Relaxed crystal structures

SrTiO3 (I4/mcm), relaxed in r2SCANh:
{"group": "I4/mcm", "cell": {"a": 5.503, "c": 7.805}, "sites": [["Sr", "4b", 0, 0.5, 0.25], ["Ti", "4c", 0, 0, 0], ["O", "4a", 0, 0, 0.25], ["O", "8h", 0.2334, 0.7334, 0]]}

Sr2TiO4 (I4/mmm), relaxed in r2SCANh:
{"group": "I4/mmm", "cell": {"a": 3.879, "c": 12.559}, "sites": [["Sr", "4e", 0, 0, 0.3547], ["Ti", "2a", 0, 0, 0], ["O", "4c", 0, 0.5, 0], ["O", "4e", 0, 0, 0.1576]]}

SrTiTeO6 (P312), relaxed in r2SCANh:
{"group": "P312", "cell": {"a": 5.18, "c": 5.347}, "sites": [["Sr", "1a", 0, 0, 0], ["Ti", "1d", "1/3", "2/3", 0.5], ["Te", "1f", "2/3", "1/3", 0.5], ["O", "6l", 0.3854, 0.0064, 0.2991]]}

Li2SrTiO4 (I-42m), relaxed in r2SCANh:
{"group": "I-42m", "cell": {"a": 5.302, "c": 6.796}, "sites": [["Li", "4d", 0, 0.5, 0.25], ["Sr", "2b", 0, 0, 0.5], ["Ti", "2a", 0, 0, 0], ["O", "8i", 0.1973, 0.1973, 0.1555]]}

SrTi(BO3)2 (R-3), relaxed in r2SCANh:
{"group": "R-3", "cell": {"a": 4.901, "c": 16.142}, "sites": [["Sr", "3a", 0, 0, 0], ["Ti", "3b", 0, 0, 0.5], ["B", "6c", 0, 0, 0.235], ["O", "18f", 0.238, -0.0695, 0.2376]]}

SrMgTiO4 (I-4), relaxed in r2SCANh:
{"group": "I-4", "cell": {"a": 5.5, "c": 6.932}, "sites": [["Mg", "2c", 0, 0.5, 0.25], ["Sr", "2b", 0, 0, 0.5], ["Ti", "2a", 0, 0, 0], ["O", "8g", 0.1646, 0.2209, 0.1441]]}

Sr2ZrTiO6 (I4/m), relaxed in r2SCANh:
{"group": "I4/m", "cell": {"a": 5.629, "c": 8.084}, "sites": [["Sr", "4d", 0, 0.5, 0.25], ["Ti", "2a", 0, 0, 0], ["Zr", "2b", 0, 0, 0.5], ["O", "4e", 0, 0, 0.2428], ["O", "8h", 0.1998, 0.2847, 0]]}

Li2SrTiO4 (I4mm), relaxed in r2SCANh:
{"group": "I4mm", "cell": {"a": 3.91, "c": 12.257}, "sites": [["Ti", "2a", 0, 0, 0], ["O", "4b", 0, 0.5, -0.0068], ["O", "2a", 0, 0, 0.1536], ["O", "2a", 0, 0, 0.8309], ["Sr", "2a", 0, 0, 0.6297], ["Li", "4b", 0, 0.5, 0.3403]]}

Li2SrTiO4 (I-4), relaxed in r2SCANh:
{"group": "I-4", "cell": {"a": 4.714, "c": 9.716}, "sites": [["Ti", "2a", 0, 0, 0], ["Li", "2b", 0, 0, 0.5], ["Li", "2c", 0, 0.5, 0.25], ["Sr", "2d", 0, 0.5, 0.75], ["O", "8g", 0.191, 0.2551, 0.106]]}
